Relaxed structures from a DFT study of these cases:
- the C-C pair (C off-centre on a vacant Ni site) in NiAl (Pm-3m); CsCl type structure, 108-site supercell
- C off-centre on a vacant Ni site in NiAl (Pm-3m); CsCl type structure, 108-site supercell

They can include metastable forms, forms that only their symmetry keeps from distorting, and reference structures, such as a clean host or a free molecule. Many lattices were held, and may come from another functional. Learned potentials proposed many of the starting structures, and made any amorphous part.

A supercell with C in place of Ni and C in place of Ni (54 Al, 2 C and 52 Ni atoms), relaxed in r2SCAN:
108
Lattice="8.5863 0 8.5863 0 8.5863 8.5863 -8.5863 0 8.5863" pbc="T T T"
Ni -0.005 0.005 2.857
Ni 0.004 2.86 2.866
Al -1.434 1.434 4.286
Al 1.429 1.436 4.291
Ni -0.014 0.012 5.724
Ni 2.862 0.024 5.724
Ni 2.862 2.849 5.724
Ni -0.022 2.872 5.724
Al -4.325 1.39 7.123
Al -1.434 1.434 7.162
Al 1.429 1.436 7.157
Al 4.295 1.436 7.157
Al -1.455 4.282 7.162
Al 1.43 4.307 7.157
Ni 0.054 5.739 8.532
Ni -0.005 0.005 8.591
Ni 2.862 0.012 8.6
Ni 5.729 0.005 8.591
Ni -2.866 2.852 8.583
Ni 0.004 2.86 8.583
Ni 2.862 2.872 8.608
Ni 5.72 2.86 8.583
Ni 2.862 5.727 8.741
Al -7.162 1.434 10.014
Al -4.286 1.434 10.014
Al -1.431 1.427 10.017
Al 1.424 1.434 10.02
Al 4.3 1.434 10.02
Al 7.155 1.427 10.017
Al -4.287 4.282 9.994
Al -1.431 4.304 10.017
Al 1.425 4.282 10.041
Al 4.3 4.282 10.041
Al -1.431 7.15 10.017
Al 1.418 7.161 10.041
Ni -5.724 0.012 11.434
Ni -2.857 0.005 11.444
Ni -5.724 2.872 11.426
Ni 0 5.729 11.448
Ni 2.862 2.838 11.479
Ni -2.866 2.86 11.452
Ni 0.004 2.852 11.452
Ni 5.721 2.852 11.452
Ni -2.916 5.739 11.503
Ni 2.862 5.727 11.47
Ni -2.884 8.58 11.47
Al -4.291 1.436 12.878
Al -1.428 1.434 12.873
Al 1.463 1.39 12.912
Al 4.261 1.39 12.912
Al -7.157 4.307 12.878
Al -4.292 4.307 12.878
Al -1.407 4.282 12.873
Al 1.429 4.292 12.877
Al 4.296 4.292 12.877
Al 7.132 4.282 12.873
Al -4.345 7.172 12.932
Al -1.408 7.161 12.867
Al 1.438 7.17 12.886
Al 4.286 7.17 12.886
Ni -2.848 0.012 14.311
Ni 0.031 2.838 14.311
Ni 5.694 2.838 14.311
Ni -2.84 2.872 14.311
Ni 2.862 2.889 14.311
C -5.724 4.933 14.311
Ni -2.707 5.727 14.311
Ni 0.022 5.727 14.311
Ni 2.862 5.709 14.311
Ni 5.703 5.727 14.311
Ni 8.431 5.727 14.311
C -5.724 6.427 14.311
Ni -2.82 8.57 14.311
Al -1.428 1.434 15.749
Al 1.463 1.39 15.71
Al -4.292 4.307 15.743
Al -1.407 4.282 15.748
Al 1.429 4.292 15.744
Al 4.296 4.292 15.744
Al -7.103 7.172 15.689
Al -4.345 7.172 15.689
Al 1.438 7.17 15.735
Al 4.286 7.17 15.735
Al -1.408 7.161 15.755
Al 7.132 7.161 15.755
Ni 2.862 2.838 17.142
Ni -2.916 5.739 17.119
Ni 0.004 2.852 17.169
Ni 0 5.729 17.173
Ni 2.862 5.727 17.151
Ni 5.725 5.729 17.173
Ni -8.565 8.58 17.151
Ni -5.724 8.57 17.215
Ni -2.884 8.58 17.151
Al -1.431 4.304 18.604
Al 1.425 4.282 18.58
Al -1.431 7.15 18.604
Al -4.28 7.161 18.627
Al 1.418 7.161 18.58
Al 4.306 7.161 18.58
Ni 2.862 5.727 19.88
Ni -2.862 5.729 20.034
Ni 2.862 8.57 19.992
Ni 0.054 5.739 20.089
Ni 0.022 8.58 20.057
Al -1.455 7.161 21.453
Al 1.483 7.172 21.518
Ni -0.042 8.57 22.897
